Relaxed structures: NaAgSc2Te4

In NaAgSc2Te4, one Te atom in 16 (next to 2 Ag and 4 Sc) was replaced by Br or I. All runs used one cell of 32 atoms, in which the atoms and the lattice relaxed.

NaAgSc2Te4 (P4/mmm), relaxed in r2SCAN:
{"group": "P4/mmm", "cell": {"a": 6.001, "c": 5.917}, "sites": [["Ag", "1b", 0, 0, 0.5], ["Na", "1d", 0.5, 0.5, 0.5], ["Sc", "2f", 0, 0.5, 0], ["Te", "1a", 0, 0, 0], ["Te", "1c", 0.5, 0.5, 0], ["Te", "2e", 0, 0.5, 0.5]]}

Br substituting for Te (next to 2 Ag and 4 Sc) in NaAgSc2Te4 (P4/mmm), 1 in 16, relaxed in r2SCAN:
{"group": "I4/mmm", "cell": {"a": 11.987, "c": 11.851}, "sites": [["Ag", "4d", 0, 0.5, 0.25], ["Ag", "4e", 0, 0, 0.2577], ["Br", "2a", 0, 0, 0], ["Na", "8f", 0.25, 0.25, 0.25], ["Sc", "8i", 0, 0.2594, 0], ["Sc", "8j", 0, 0.2458, 0.5], ["Te", "2b", 0, 0, 0.5], ["Te", "4c", 0, 0.5, 0], ["Te", "8h", 0.2493, 0.2493, 0], ["Te", "16n", 0, 0.2472, 0.2474]]}

Br substituting for Te (next to 2 Ag and 4 Sc) in NaAgSc2Te4 (P4/mmm), 1 in 16, relaxed in PBE:
{"group": "I4/mmm", "cell": {"a": 12.008, "c": 11.91}, "sites": [["Ag", "4d", 0, 0.5, 0.25], ["Ag", "4e", 0, 0, 0.2584], ["Br", "2a", 0, 0, 0], ["Na", "8f", 0.25, 0.25, 0.25], ["Sc", "8i", 0, 0.2598, 0], ["Sc", "8j", 0, 0.2453, 0.5], ["Te", "2b", 0, 0, 0.5], ["Te", "4c", 0, 0.5, 0], ["Te", "8h", 0.2492, 0.2492, 0], ["Te", "16n", 0, 0.2473, 0.2475]]}

I substituting for Te (next to 2 Ag and 4 Sc) in NaAgSc2Te4 (P4/mmm), 1 in 16, relaxed in r2SCAN:
{"group": "I4/mmm", "cell": {"a": 12.049, "c": 11.855}, "sites": [["Ag", "4d", 0, 0.5, 0.25], ["Ag", "4e", 0, 0, 0.2607], ["I", "2a", 0, 0, 0], ["Na", "8f", 0.25, 0.25, 0.25], ["Sc", "8i", 0, 0.2638, 0], ["Sc", "8j", 0, 0.2454, 0.5], ["Te", "2b", 0, 0, 0.5], ["Te", "4c", 0, 0.5, 0], ["Te", "8h", 0.25, 0.25, 0], ["Te", "16n", 0, 0.2483, 0.248]]}

I substituting for Te (next to 2 Ag and 4 Sc) in NaAgSc2Te4 (P4/mmm), 1 in 16, relaxed in PBE:
{"group": "I4/mmm", "cell": {"a": 12.065, "c": 11.914}, "sites": [["Ag", "4d", 0, 0.5, 0.25], ["Ag", "4e", 0, 0, 0.2608], ["I", "2a", 0, 0, 0], ["Na", "8f", 0.25, 0.25, 0.25], ["Sc", "8i", 0, 0.2641, 0], ["Sc", "8j", 0, 0.2449, 0.5], ["Te", "2b", 0, 0, 0.5], ["Te", "4c", 0, 0.5, 0], ["Te", "8h", 0.2497, 0.2497, 0], ["Te", "16n", 0, 0.2483, 0.2482]]}
